Relaxed structures from a DFT study of the etch step *OH + *OH → *O + H2O(g) (H2O forming from OH and a neighbouring OH; once the site has reacted with 2 HF) on bare amorphous InGaZnO4

They can include metastable forms and reference structures, such as a clean host or a free molecule. Learned potentials proposed many of the starting structures, and made any amorphous part.

A slab (Ga12H6In12O51Zn12), relaxed in r2SCAN+rVV10 with the first 49 atoms held:
93
Lattice="10.829 0 0 0.3179 10.7511 0 0 0 25" pbc="T T F"
H 6.159 1.301 6.038
H 9.985 6.903 6
O 6.706 1.677 6.732
H 1.831 8.44 6.737
O 10.09 6.826 6.95
O 8.868 9.608 7.05
H 6.772 5.285 7.134
O 2.513 8.651 7.381
H 3.297 10.146 7.561
Zn 3.717 7.121 7.902
Zn 6.086 3.032 8.03
O 6.423 4.947 7.963
O 2.601 5.678 8.016
In 7.698 0.346 8.124
Zn 0.766 6.134 8.088
Ga 9.493 8.29 8.071
O 3.888 10.652 8.162
O 5.386 7.717 8.442
O 4.489 2.702 9.114
O 0.259 7.92 9.051
O 1.716 3.176 9.243
Zn 1.709 9.127 9.236
Ga 4.83 9.322 9.173
O 7.258 2.042 9.269
In 2.622 1.39 9.402
H 9.552 5.044 9.396
O 10.501 5.272 9.447
O 6.345 10.305 9.376
O 8.415 7.617 9.45
In 3.377 4.463 9.578
In 6.727 6.307 9.645
O 9.246 10.389 9.787
O 0.994 0.127 9.881
O 3.435 8.629 10.243
In 5.629 1.426 10.6
O 8.09 4.944 10.619
O 4.987 5.459 10.582
Ga 10.218 0.599 10.681
O 9.913 2.411 10.734
Zn 8.079 2.971 10.749
In 10.23 7.105 10.838
In 7.68 9.351 10.783
In 0.573 3.853 10.89
O 3.678 0.929 11.12
O 2.184 5.177 11.183
Zn 4.381 7.154 11.381
O 6.287 7.765 11.385
O 6.467 2.804 11.964
Zn 2.419 8.977 11.968
O 6.562 0.066 12.006
O 0.614 8.41 11.985
O 10.431 5.525 12.19
O 8.836 8.293 12.177
Zn 5.691 4.553 12.29
O 1.505 2.471 12.414
Ga 8.695 5.002 12.422
O 9.991 0.29 12.535
Ga 2.92 1.267 12.793
O 3.229 7.311 12.914
Ga 7.111 7.515 13.12
Ga 10.217 9.247 13.07
In 2.364 5.39 13.227
O 7.148 5.663 13.158
O 9.022 3.419 13.302
O 2.86 10.265 13.287
In 10.663 2.052 13.632
O 4.258 4.572 13.601
In 6.38 1.177 13.674
O 4.342 1.689 13.898
O 5.775 8.385 14.241
Zn 3.887 8.469 14.356
O 8.342 7.831 14.551
O 1.205 4.709 14.807
O 6.531 2.894 14.926
Ga 4.69 3.293 14.853
O 10.67 9.584 14.865
O 1.366 1.504 15.022
Ga 8.269 3.387 15.03
Zn 1.887 10.415 15.01
O 7.447 10.625 15.226
Zn 9 0.11 15.415
O 9.376 1.939 15.372
Ga 7.019 8.872 15.535
O 2.505 8.736 15.661
O 8.848 4.95 15.825
Zn 0.82 8.042 15.82
Ga 8.58 6.805 16.091
In 1.948 3.083 16.239
Ga 10.738 5.04 16.16
O 3.897 3.332 16.437
O 10.436 6.847 16.471
O 7.396 7.846 16.99
O 0.474 3.852 17.353

A slab (FGa12H7In12O51Zn12), relaxed in r2SCAN+rVV10 with the first 49 atoms held:
95
Lattice="10.829 0 0 0.3179 10.7511 0 0 0 25" pbc="T T F"
H 6.159 1.301 6.038
H 9.985 6.903 6
O 6.706 1.677 6.732
H 1.831 8.44 6.737
O 10.09 6.826 6.95
O 8.868 9.608 7.05
H 6.772 5.285 7.134
O 2.513 8.651 7.381
H 3.297 10.146 7.561
Zn 3.717 7.121 7.902
Zn 6.086 3.032 8.03
O 6.423 4.947 7.963
O 2.601 5.678 8.016
In 7.698 0.346 8.124
Zn 0.766 6.134 8.088
Ga 9.493 8.29 8.071
O 3.888 10.652 8.162
O 5.386 7.717 8.442
O 4.489 2.702 9.114
O 0.259 7.92 9.051
O 1.716 3.176 9.243
Zn 1.709 9.127 9.236
Ga 4.83 9.322 9.173
O 7.258 2.042 9.269
In 2.622 1.39 9.402
H 9.552 5.044 9.396
O 10.501 5.272 9.447
O 6.345 10.305 9.376
O 8.415 7.617 9.45
In 3.377 4.463 9.578
In 6.727 6.307 9.645
O 9.246 10.389 9.787
O 0.994 0.127 9.881
O 3.435 8.629 10.243
In 5.629 1.426 10.6
O 8.09 4.944 10.619
O 4.987 5.459 10.582
Ga 10.218 0.599 10.681
O 9.913 2.411 10.734
Zn 8.079 2.971 10.749
In 10.23 7.105 10.838
In 7.68 9.351 10.783
In 0.573 3.853 10.89
O 3.678 0.929 11.12
O 2.184 5.177 11.183
Zn 4.381 7.154 11.381
O 6.287 7.765 11.385
O 6.467 2.804 11.964
Zn 2.419 8.977 11.968
O 0.575 8.47 11.917
O 6.6 0.098 11.964
O 10.424 5.55 12.201
Zn 5.719 4.575 12.296
O 1.519 2.5 12.416
Ga 8.69 5.013 12.429
O 8.764 8.313 12.362
O 10.003 0.327 12.537
Ga 2.913 1.272 12.79
O 3.187 7.302 12.898
Ga 10.231 9.299 13.053
In 2.377 5.36 13.225
O 7.173 5.718 13.183
Ga 7.073 7.574 13.18
O 9.014 3.401 13.264
O 2.79 10.288 13.274
In 6.375 1.227 13.616
In 10.695 2.08 13.641
O 4.288 4.603 13.606
O 4.333 1.713 13.884
O 5.684 8.567 14.02
Zn 3.839 8.45 14.361
O 1.219 4.633 14.78
O 6.53 2.924 14.903
Ga 4.696 3.309 14.853
O 10.632 9.542 14.858
O 1.385 1.495 15.034
Ga 8.279 3.332 15.002
O 7.964 7.841 14.957
Zn 1.891 10.412 15.035
O 7.458 10.691 15.091
Zn 8.985 0.092 15.366
O 9.405 1.915 15.357
Ga 6.662 9.096 15.52
O 2.467 8.717 15.645
O 8.915 4.866 15.76
Zn 0.794 8.018 15.799
Ga 10.784 4.988 16.14
Ga 8.576 6.648 16.16
In 1.986 3.04 16.276
O 3.923 3.357 16.443
O 10.435 6.797 16.419
O 5.73 9.011 17.025
O 0.52 3.842 17.372
F 7.647 6.897 17.634
H 6.037 8.279 17.574

A slab (FGa12H7In12O51Zn12), relaxed in r2SCAN+rVV10 with the first 49 atoms held:
95
Lattice="10.829 0 0 0.3179 10.7511 0 0 0 25" pbc="T T F"
H 6.159 1.301 6.038
H 9.985 6.903 6
O 6.706 1.677 6.732
H 1.831 8.44 6.737
O 10.09 6.826 6.95
O 8.868 9.608 7.05
H 6.772 5.285 7.134
O 2.513 8.651 7.381
H 3.297 10.146 7.561
Zn 3.717 7.121 7.902
Zn 6.086 3.032 8.03
O 6.423 4.947 7.963
O 2.601 5.678 8.016
In 7.698 0.346 8.124
Zn 0.766 6.134 8.088
Ga 9.493 8.29 8.071
O 3.888 10.652 8.162
O 5.386 7.717 8.442
O 4.489 2.702 9.114
O 0.259 7.92 9.051
O 1.716 3.176 9.243
Zn 1.709 9.127 9.236
Ga 4.83 9.322 9.173
O 7.258 2.042 9.269
In 2.622 1.39 9.402
H 9.552 5.044 9.396
O 10.501 5.272 9.447
O 6.345 10.305 9.376
O 8.415 7.617 9.45
In 3.377 4.463 9.578
In 6.727 6.307 9.645
O 9.246 10.389 9.787
O 0.994 0.127 9.881
O 3.435 8.629 10.243
In 5.629 1.426 10.6
O 8.09 4.944 10.619
O 4.987 5.459 10.582
Ga 10.218 0.599 10.681
O 9.913 2.411 10.734
Zn 8.079 2.971 10.749
In 10.23 7.105 10.838
In 7.68 9.351 10.783
In 0.573 3.853 10.89
O 3.678 0.929 11.12
O 2.184 5.177 11.183
Zn 4.381 7.154 11.381
O 6.287 7.765 11.385
O 6.467 2.804 11.964
Zn 2.419 8.977 11.968
O 0.6 8.46 11.916
O 6.533 0.065 12.023
O 10.405 5.508 12.181
O 8.82 8.287 12.205
O 1.459 2.268 12.313
Zn 5.646 4.557 12.286
Ga 8.66 5.005 12.405
O 9.938 0.302 12.547
Ga 2.922 1.224 12.759
O 3.271 7.374 12.897
Ga 7.126 7.522 13.122
Ga 10.232 9.253 13.063
In 2.242 5.526 13.232
O 7.121 5.665 13.168
O 8.942 3.397 13.25
O 2.859 10.256 13.318
In 10.663 2.091 13.639
O 4.16 4.625 13.571
In 6.347 1.197 13.684
O 4.28 1.722 13.948
O 5.812 8.404 14.232
O 0.904 3.924 14.412
Zn 3.915 8.422 14.406
O 0.987 6.483 14.62
O 8.359 7.806 14.602
Ga 4.649 3.378 14.821
O 6.474 2.958 14.947
O 10.664 9.547 14.859
Ga 8.229 3.42 14.97
Zn 2.006 10.356 15.087
O 7.484 10.652 15.22
O 1.085 1.31 15.288
Zn 9.068 0.146 15.37
O 9.312 2.002 15.402
Ga 10.824 5.2 15.422
Ga 7.035 8.904 15.526
O 8.96 5.028 15.673
Zn 0.923 8.045 15.672
O 2.677 8.774 15.819
In 1.93 2.965 16.003
Ga 8.498 6.804 16.141
O 3.776 3.506 16.392
O 10.322 7.024 16.764
F 0.669 4.388 17.023
O 7.292 7.838 17.005
H 10.458 6.84 17.7

A slab (FGa12H7In12O51Zn12), relaxed in r2SCAN+rVV10 with the first 49 atoms held:
95
Lattice="10.829 0 0 0.3179 10.7511 0 0 0 25" pbc="T T F"
H 6.159 1.301 6.038
H 9.985 6.903 6
O 6.706 1.677 6.732
H 1.831 8.44 6.737
O 10.09 6.826 6.95
O 8.868 9.608 7.05
H 6.772 5.285 7.134
O 2.513 8.651 7.381
H 3.297 10.146 7.561
Zn 3.717 7.121 7.902
Zn 6.086 3.032 8.03
O 6.423 4.947 7.963
O 2.601 5.678 8.016
In 7.698 0.346 8.124
Zn 0.766 6.134 8.088
Ga 9.493 8.29 8.071
O 3.888 10.652 8.162
O 5.386 7.717 8.442
O 4.489 2.702 9.114
O 0.259 7.92 9.051
O 1.716 3.176 9.243
Zn 1.709 9.127 9.236
Ga 4.83 9.322 9.173
O 7.258 2.042 9.269
In 2.622 1.39 9.402
H 9.552 5.044 9.396
O 10.501 5.272 9.447
O 6.345 10.305 9.376
O 8.415 7.617 9.45
In 3.377 4.463 9.578
In 6.727 6.307 9.645
O 9.246 10.389 9.787
O 0.994 0.127 9.881
O 3.435 8.629 10.243
In 5.629 1.426 10.6
O 8.09 4.944 10.619
O 4.987 5.459 10.582
Ga 10.218 0.599 10.681
O 9.913 2.411 10.734
Zn 8.079 2.971 10.749
In 10.23 7.105 10.838
In 7.68 9.351 10.783
In 0.573 3.853 10.89
O 3.678 0.929 11.12
O 2.184 5.177 11.183
Zn 4.381 7.154 11.381
O 6.287 7.765 11.385
O 6.467 2.804 11.964
Zn 2.419 8.977 11.968
O 6.541 0.064 12.012
O 0.614 8.413 11.967
O 10.42 5.532 12.213
O 8.836 8.295 12.179
Zn 5.672 4.552 12.274
O 1.502 2.397 12.372
Ga 8.671 5.012 12.417
O 9.981 0.31 12.544
Ga 2.921 1.245 12.767
O 3.243 7.328 12.899
Ga 7.094 7.514 13.126
Ga 10.227 9.26 13.056
O 8.927 3.394 13.247
In 2.311 5.412 13.231
O 7.117 5.659 13.155
O 2.835 10.273 13.28
In 10.654 2.145 13.629
O 4.206 4.575 13.571
In 6.356 1.177 13.681
O 4.295 1.702 13.945
O 5.769 8.373 14.262
Zn 3.869 8.37 14.434
O 0.837 4.109 14.5
O 8.332 7.81 14.552
Ga 4.689 3.339 14.836
O 10.681 9.54 14.854
O 6.496 2.907 14.951
Ga 8.238 3.406 14.993
Zn 1.915 10.361 15.003
O 1.165 1.38 15.145
F 1.758 6.327 15.074
O 7.481 10.629 15.2
Zn 9.056 0.128 15.358
O 9.337 1.978 15.384
Ga 7.034 8.879 15.526
O 8.893 4.967 15.747
Ga 10.803 5.162 15.772
Zn 0.923 8.046 15.836
O 2.624 8.83 15.81
In 1.96 2.983 16.002
Ga 8.603 6.828 16.111
O 3.816 3.495 16.395
O 10.445 6.848 16.462
O 7.418 7.873 17.005
O 0.655 4.135 17.231
H 1.026 4.644 17.958

A slab (F2Ga12H8In12O51Zn12), relaxed in r2SCAN+rVV10 with the first 49 atoms held:
97
Lattice="10.829 0 0 0.3179 10.7511 0 0 0 25" pbc="T T F"
H 6.159 1.301 6.038
H 9.985 6.903 6
O 6.706 1.677 6.732
H 1.831 8.44 6.737
O 10.09 6.826 6.95
O 8.868 9.608 7.05
H 6.772 5.285 7.134
O 2.513 8.651 7.381
H 3.297 10.146 7.561
Zn 3.717 7.121 7.902
Zn 6.086 3.032 8.03
O 6.423 4.947 7.963
O 2.601 5.678 8.016
In 7.698 0.346 8.124
Zn 0.766 6.134 8.088
Ga 9.493 8.29 8.071
O 3.888 10.652 8.162
O 5.386 7.717 8.442
O 4.489 2.702 9.114
O 0.259 7.92 9.051
O 1.716 3.176 9.243
Zn 1.709 9.127 9.236
Ga 4.83 9.322 9.173
O 7.258 2.042 9.269
In 2.622 1.39 9.402
H 9.552 5.044 9.396
O 10.501 5.272 9.447
O 6.345 10.305 9.376
O 8.415 7.617 9.45
In 3.377 4.463 9.578
In 6.727 6.307 9.645
O 9.246 10.389 9.787
O 0.994 0.127 9.881
O 3.435 8.629 10.243
In 5.629 1.426 10.6
O 8.09 4.944 10.619
O 4.987 5.459 10.582
Ga 10.218 0.599 10.681
O 9.913 2.411 10.734
Zn 8.079 2.971 10.749
In 10.23 7.105 10.838
In 7.68 9.351 10.783
In 0.573 3.853 10.89
O 3.678 0.929 11.12
O 2.184 5.177 11.183
Zn 4.381 7.154 11.381
O 6.287 7.765 11.385
O 6.467 2.804 11.964
Zn 2.419 8.977 11.968
O 6.503 0.064 11.946
O 0.601 8.414 11.958
O 10.397 5.519 12.209
Zn 5.677 4.575 12.27
O 8.797 8.317 12.301
O 1.506 2.412 12.364
Ga 8.672 4.953 12.45
O 10.044 0.302 12.532
Ga 2.927 1.262 12.781
O 3.27 7.354 12.914
O 7.129 5.652 13.147
Ga 10.258 9.285 13.094
In 2.353 5.422 13.242
Ga 7.137 7.495 13.16
O 8.953 3.337 13.323
O 2.895 10.259 13.275
In 6.362 1.298 13.544
In 10.688 2.077 13.645
O 4.245 4.592 13.586
O 4.315 1.754 13.925
O 5.871 8.516 14.247
Zn 3.967 8.509 14.351
O 0.841 4.171 14.519
O 7.428 0.067 14.749
O 8.237 7.677 14.769
Ga 4.734 3.367 14.865
O 10.81 9.465 14.866
O 1.355 1.421 15.037
O 6.529 2.922 14.99
Zn 1.934 10.36 14.998
Ga 8.309 3.158 15.075
F 2.036 6.258 15.179
Ga 7.227 9.197 15.296
O 9.508 1.843 15.486
Zn 9.452 10.742 15.748
Ga 10.832 5.161 15.838
Zn 1.215 7.988 15.799
O 2.814 8.914 15.826
O 9.006 4.677 15.894
In 2.009 3.034 15.989
O 3.866 3.51 16.425
O 10.654 6.886 16.446
Ga 8.968 7.597 16.463
H 8.49 5.178 16.581
O 8.423 9.315 16.814
O 0.754 4.17 17.285
F 8.067 6.396 17.472
H 1.215 4.691 17.951

A slab (F2Ga12H6In12O50Zn12), relaxed in r2SCAN+rVV10 with the first 49 atoms held:
94
Lattice="10.829 0 0 0.3179 10.7511 0 0 0 25" pbc="T T F"
H 6.159 1.301 6.038
H 9.985 6.903 6
O 6.706 1.677 6.732
H 1.831 8.44 6.737
O 10.09 6.826 6.95
O 8.868 9.608 7.05
H 6.772 5.285 7.134
O 2.513 8.651 7.381
H 3.297 10.146 7.561
Zn 3.717 7.121 7.902
Zn 6.086 3.032 8.03
O 6.423 4.947 7.963
O 2.601 5.678 8.016
In 7.698 0.346 8.124
Zn 0.766 6.134 8.088
Ga 9.493 8.29 8.071
O 3.888 10.652 8.162
O 5.386 7.717 8.442
O 4.489 2.702 9.114
O 0.259 7.92 9.051
O 1.716 3.176 9.243
Zn 1.709 9.127 9.236
Ga 4.83 9.322 9.173
O 7.258 2.042 9.269
In 2.622 1.39 9.402
H 9.552 5.044 9.396
O 10.501 5.272 9.447
O 6.345 10.305 9.376
O 8.415 7.617 9.45
In 3.377 4.463 9.578
In 6.727 6.307 9.645
O 9.246 10.389 9.787
O 0.994 0.127 9.881
O 3.435 8.629 10.243
In 5.629 1.426 10.6
O 8.09 4.944 10.619
O 4.987 5.459 10.582
Ga 10.218 0.599 10.681
O 9.913 2.411 10.734
Zn 8.079 2.971 10.749
In 10.23 7.105 10.838
In 7.68 9.351 10.783
In 0.573 3.853 10.89
O 3.678 0.929 11.12
O 2.184 5.177 11.183
Zn 4.381 7.154 11.381
O 6.287 7.765 11.385
O 6.467 2.804 11.964
Zn 2.419 8.977 11.968
O 6.529 0.052 11.998
O 0.611 8.432 11.955
O 10.407 5.535 12.194
O 8.831 8.313 12.193
O 1.505 2.379 12.333
Zn 5.667 4.544 12.288
Ga 8.665 5.03 12.417
O 9.993 0.35 12.563
Ga 2.908 1.23 12.766
O 3.238 7.302 12.916
Ga 10.231 9.298 13.034
Ga 7.079 7.514 13.123
O 7.108 5.662 13.154
In 2.36 5.365 13.252
O 2.862 10.245 13.281
O 8.976 3.478 13.358
O 4.244 4.541 13.615
In 6.333 1.139 13.667
In 10.74 2.253 13.689
O 4.3 1.656 13.913
O 5.775 8.394 14.274
O 0.967 4.183 14.443
Zn 3.869 8.387 14.426
O 8.313 7.766 14.552
O 10.679 9.532 14.849
Ga 4.636 3.258 14.862
O 6.473 2.843 14.956
Ga 8.199 3.3 15.019
Zn 1.922 10.382 14.995
O 1.276 1.417 15.096
O 7.531 10.63 15.165
Zn 9.097 0.155 15.349
F 2.038 6.272 15.334
O 9.403 2.001 15.448
Ga 7.056 8.899 15.521
Zn 0.927 8.057 15.78
O 2.613 8.848 15.797
F 8.44 4.955 15.941
Ga 0.516 5.192 15.943
Ga 8.647 6.895 16.131
In 1.942 2.853 16.337
O 10.457 6.753 16.271
O 3.869 3.266 16.463
O 7.513 7.968 17.035
O 0.682 4.074 17.308

A slab (F2Ga12H6In12O50Zn12), relaxed in r2SCAN+rVV10 with the first 49 atoms held:
94
Lattice="10.829 0 0 0.3179 10.7511 0 0 0 25" pbc="T T F"
H 6.159 1.301 6.038
H 9.985 6.903 6
O 6.706 1.677 6.732
H 1.831 8.44 6.737
O 10.09 6.826 6.95
O 8.868 9.608 7.05
H 6.772 5.285 7.134
O 2.513 8.651 7.381
H 3.297 10.146 7.561
Zn 3.717 7.121 7.902
Zn 6.086 3.032 8.03
O 6.423 4.947 7.963
O 2.601 5.678 8.016
In 7.698 0.346 8.124
Zn 0.766 6.134 8.088
Ga 9.493 8.29 8.071
O 3.888 10.652 8.162
O 5.386 7.717 8.442
O 4.489 2.702 9.114
O 0.259 7.92 9.051
O 1.716 3.176 9.243
Zn 1.709 9.127 9.236
Ga 4.83 9.322 9.173
O 7.258 2.042 9.269
In 2.622 1.39 9.402
H 9.552 5.044 9.396
O 10.501 5.272 9.447
O 6.345 10.305 9.376
O 8.415 7.617 9.45
In 3.377 4.463 9.578
In 6.727 6.307 9.645
O 9.246 10.389 9.787
O 0.994 0.127 9.881
O 3.435 8.629 10.243
In 5.629 1.426 10.6
O 8.09 4.944 10.619
O 4.987 5.459 10.582
Ga 10.218 0.599 10.681
O 9.913 2.411 10.734
Zn 8.079 2.971 10.749
In 10.23 7.105 10.838
In 7.68 9.351 10.783
In 0.573 3.853 10.89
O 3.678 0.929 11.12
O 2.184 5.177 11.183
Zn 4.381 7.154 11.381
O 6.287 7.765 11.385
O 6.467 2.804 11.964
Zn 2.419 8.977 11.968
O 0.593 8.49 11.864
O 6.485 0.076 11.987
Zn 5.718 4.588 12.223
O 10.411 5.472 12.182
O 8.808 8.28 12.268
Ga 8.69 4.926 12.448
O 9.969 0.242 12.5
O 1.451 2.433 12.509
Ga 2.928 1.3 12.758
O 3.289 7.408 12.919
O 7.148 5.63 13.127
Ga 10.25 9.221 13.101
O 8.98 3.27 13.232
In 2.379 5.529 13.208
Ga 7.155 7.468 13.178
O 2.89 10.31 13.272
In 6.321 1.336 13.6
O 4.324 4.785 13.58
In 10.567 1.893 13.661
O 4.188 1.951 14.011
F 0.776 6.843 14.143
O 5.871 8.427 14.295
Zn 3.991 8.488 14.405
O 8.297 7.687 14.725
O 1.346 4.458 14.77
O 10.758 9.581 14.848
O 7.194 0.091 14.93
O 6.604 3.022 14.933
Ga 4.915 3.657 14.881
Zn 1.894 10.334 14.954
Ga 8.393 3.345 15.051
O 1.161 1.377 15.225
Ga 10.765 5.492 15.295
O 9.369 1.836 15.449
Ga 7.224 9.125 15.36
O 9.098 4.938 15.5
In 2.39 2.829 15.625
O 2.702 8.806 15.759
Zn 9.304 10.745 15.831
Zn 0.991 8.106 15.862
O 3.954 3.696 16.407
Ga 8.845 7.352 16.509
O 10.641 6.85 16.578
O 8.45 9.197 16.807
F 7.715 6.503 17.545

A slab (F2Ga12H6In12O50Zn12), relaxed in r2SCAN+rVV10 with the first 49 atoms held:
94
Lattice="10.829 0 0 0.3179 10.7511 0 0 0 25" pbc="T T F"
H 6.16 1.3 6.04
H 9.98 6.9 6
O 6.71 1.68 6.73
H 1.83 8.44 6.74
O 10.09 6.83 6.95
O 8.87 9.61 7.05
H 6.77 5.29 7.13
O 2.51 8.65 7.38
H 3.3 10.15 7.56
Zn 3.72 7.12 7.9
Zn 6.09 3.03 8.03
O 6.42 4.95 7.96
O 2.6 5.68 8.02
In 7.7 0.35 8.12
Zn 0.77 6.13 8.09
Ga 9.49 8.29 8.07
O 3.89 10.65 8.16
O 5.39 7.72 8.44
O 0.26 7.92 9.05
O 4.49 2.7 9.11
O 1.72 3.18 9.24
Zn 1.71 9.13 9.24
Ga 4.83 9.32 9.17
O 7.26 2.04 9.27
In 2.62 1.39 9.4
H 9.55 5.04 9.4
O 10.5 5.27 9.45
O 8.42 7.62 9.45
O 6.35 10.31 9.38
In 3.38 4.46 9.58
In 6.73 6.31 9.65
O 9.25 10.39 9.79
O 0.99 0.13 9.88
O 3.44 8.63 10.24
In 5.63 1.43 10.6
O 8.09 4.94 10.62
O 4.99 5.46 10.58
Ga 10.22 0.6 10.68
O 9.91 2.41 10.73
Zn 8.08 2.97 10.75
In 10.23 7.1 10.84
In 7.68 9.35 10.78
In 0.57 3.85 10.89
O 3.68 0.93 11.12
O 2.18 5.18 11.18
Zn 4.38 7.15 11.38
O 6.29 7.77 11.38
O 6.47 2.8 11.96
Zn 2.42 8.98 11.97
O 0.593 8.508 11.824
O 6.549 0.07 11.979
O 10.406 5.551 12.21
Zn 5.683 4.563 12.285
O 8.805 8.322 12.293
O 1.484 2.395 12.38
Ga 8.685 4.991 12.422
O 10.019 0.37 12.551
Ga 2.892 1.237 12.778
O 3.242 7.351 12.918
Ga 10.273 9.343 12.98
O 7.147 5.667 13.154
Ga 7.151 7.507 13.151
O 8.964 3.386 13.304
In 2.351 5.375 13.281
O 2.853 10.237 13.316
O 4.23 4.524 13.541
In 6.309 1.292 13.573
In 10.698 2.145 13.72
O 4.277 1.707 13.898
O 5.905 8.455 14.271
Zn 4.002 8.586 14.276
O 0.862 4.258 14.506
O 8.267 7.692 14.787
O 10.789 9.331 14.754
O 6.45 3.012 14.926
Ga 4.596 3.313 14.866
Ga 8.197 3.33 14.989
Zn 1.822 10.278 15.042
O 7.02 0.145 15.11
O 1.237 1.367 15.131
F 2.64 5.991 15.367
Ga 7.222 9.125 15.393
O 9.346 2.015 15.525
F 8.912 4.892 15.75
Ga 9.732 8.18 15.771
O 2.932 8.952 15.848
Ga 10.822 5.055 15.974
Zn 8.724 0.375 16.06
Zn 1.82 7.551 16.09
In 1.858 2.98 16.244
O 10.897 6.879 16.292
O 3.805 3.26 16.449
O 8.682 9.372 16.745
O 0.513 4.02 17.321

A slab (F2Ga12H6In12O50Zn12), relaxed in r2SCAN+rVV10 with the first 49 atoms held:
94
Lattice="10.829 0 0 0.3179 10.7511 0 0 0 25" pbc="T T F"
H 6.16 1.3 6.04
H 9.98 6.9 6
O 6.71 1.68 6.73
H 1.83 8.44 6.74
O 10.09 6.83 6.95
O 8.87 9.61 7.05
H 6.77 5.29 7.13
O 2.51 8.65 7.38
H 3.3 10.15 7.56
Zn 3.72 7.12 7.9
Zn 6.09 3.03 8.03
O 6.42 4.95 7.96
O 2.6 5.68 8.02
In 7.7 0.35 8.12
Zn 0.77 6.13 8.09
Ga 9.49 8.29 8.07
O 3.89 10.65 8.16
O 5.39 7.72 8.44
O 0.26 7.92 9.05
O 4.49 2.7 9.11
O 1.72 3.18 9.24
Zn 1.71 9.13 9.24
Ga 4.83 9.32 9.17
O 7.26 2.04 9.27
In 2.62 1.39 9.4
H 9.55 5.04 9.4
O 10.5 5.27 9.45
O 8.42 7.62 9.45
O 6.35 10.31 9.38
In 3.38 4.46 9.58
In 6.73 6.31 9.65
O 9.25 10.39 9.79
O 0.99 0.13 9.88
O 3.44 8.63 10.24
In 5.63 1.43 10.6
O 8.09 4.94 10.62
O 4.99 5.46 10.58
Ga 10.22 0.6 10.68
O 9.91 2.41 10.73
Zn 8.08 2.97 10.75
In 10.23 7.1 10.84
In 7.68 9.35 10.78
In 0.57 3.85 10.89
O 3.68 0.93 11.12
O 2.18 5.18 11.18
Zn 4.38 7.15 11.38
O 6.29 7.77 11.38
O 6.47 2.8 11.96
Zn 2.42 8.98 11.97
O 6.506 0.069 11.939
O 0.612 8.386 11.993
O 10.418 5.496 12.202
Zn 5.71 4.571 12.261
O 8.805 8.298 12.286
O 10.039 0.252 12.505
O 1.489 2.48 12.47
Ga 8.699 4.93 12.471
Ga 2.95 1.304 12.791
O 3.279 7.36 12.944
O 7.144 5.638 13.123
Ga 10.238 9.25 13.115
In 2.437 5.434 13.194
Ga 7.153 7.475 13.17
O 8.986 3.289 13.295
O 2.901 10.289 13.274
In 6.435 1.312 13.547
In 10.615 1.937 13.649
O 4.3 4.609 13.602
O 4.356 1.77 13.914
O 5.893 8.515 14.253
Zn 4.008 8.578 14.332
O 7.509 0.013 14.663
O 8.272 7.651 14.748
O 1.307 4.779 14.821
Ga 4.803 3.368 14.877
O 10.825 9.557 14.857
O 6.589 2.917 14.971
Zn 1.931 10.415 14.987
O 1.364 1.508 15.064
Ga 8.362 3.292 15.118
Ga 7.286 9.175 15.29
O 9.486 1.86 15.495
O 8.977 4.875 15.698
O 2.704 8.815 15.712
Zn 9.094 0.013 15.84
Zn 1.039 8.086 15.841
Ga 10.699 5.175 15.92
In 2.07 3.125 16.005
O 3.94 3.504 16.443
O 10.645 6.911 16.52
Ga 8.835 7.41 16.517
O 8.453 9.261 16.781
F 0.598 4.006 17.228
F 7.915 6.587 17.75

A slab (F2Ga12H6In12O50Zn12), relaxed in r2SCAN+rVV10 with the first 49 atoms held:
94
Lattice="10.829 0 0 0.3179 10.7511 0 0 0 25" pbc="T T F"
H 6.159 1.301 6.038
H 9.985 6.903 6
O 6.706 1.677 6.732
H 1.831 8.44 6.737
O 10.09 6.826 6.95
O 8.868 9.608 7.05
H 6.772 5.285 7.134
O 2.513 8.651 7.381
H 3.297 10.146 7.561
Zn 3.717 7.121 7.902
Zn 6.086 3.032 8.03
O 6.423 4.947 7.963
O 2.601 5.678 8.016
In 7.698 0.346 8.124
Zn 0.766 6.134 8.088
Ga 9.493 8.29 8.071
O 3.888 10.652 8.162
O 5.386 7.717 8.442
O 4.489 2.702 9.114
O 0.259 7.92 9.051
O 1.716 3.176 9.243
Zn 1.709 9.127 9.236
Ga 4.83 9.322 9.173
O 7.258 2.042 9.269
In 2.622 1.39 9.402
H 9.552 5.044 9.396
O 10.501 5.272 9.447
O 6.345 10.305 9.376
O 8.415 7.617 9.45
In 3.377 4.463 9.578
In 6.727 6.307 9.645
O 9.246 10.389 9.787
O 0.994 0.127 9.881
O 3.435 8.629 10.243
In 5.629 1.426 10.6
O 8.09 4.944 10.619
O 4.987 5.459 10.582
Ga 10.218 0.599 10.681
O 9.913 2.411 10.734
Zn 8.079 2.971 10.749
In 10.23 7.105 10.838
In 7.68 9.351 10.783
In 0.573 3.853 10.89
O 3.678 0.929 11.12
O 2.184 5.177 11.183
Zn 4.381 7.154 11.381
O 6.287 7.765 11.385
O 6.467 2.804 11.964
Zn 2.419 8.977 11.968
O 0.616 8.424 11.907
O 6.547 0.081 11.966
O 8.835 8.284 12.217
O 1.427 2.274 12.296
Zn 5.638 4.544 12.266
Ga 8.498 4.893 12.424
O 10.231 5.585 12.389
O 9.95 0.26 12.484
Ga 2.914 1.24 12.791
O 3.335 7.416 12.951
O 7.043 5.684 13.145
Ga 10.263 9.251 13.07
O 8.919 3.28 13.219
Ga 7.178 7.525 13.179
In 2.53 5.523 13.272
O 2.862 10.244 13.32
In 6.403 1.309 13.582
In 10.6 1.951 13.608
O 4.279 4.514 13.603
O 4.326 1.746 13.901
O 0.995 4.282 14.188
O 5.952 8.454 14.326
Zn 4.075 8.737 14.323
Ga 10.434 5.519 14.372
O 8.403 7.792 14.682
O 0.289 7.131 14.767
O 10.633 9.736 14.838
Ga 4.773 3.317 14.919
O 7.122 0.129 15.049
O 1.301 1.447 15.019
O 6.576 3.002 14.967
Ga 8.347 3.424 15.063
Zn 1.793 10.302 15.076
Ga 7.311 9.116 15.427
O 9.443 1.996 15.474
O 9.122 4.994 15.463
F 2.659 5.792 15.535
In 1.994 3.222 15.66
Ga 9.896 8.211 15.811
O 2.9 8.955 15.807
Zn 8.884 0.275 15.923
Zn 1.816 7.466 15.988
O 3.792 3.317 16.434
O 8.67 9.317 16.756
F 0.268 7.852 17.222
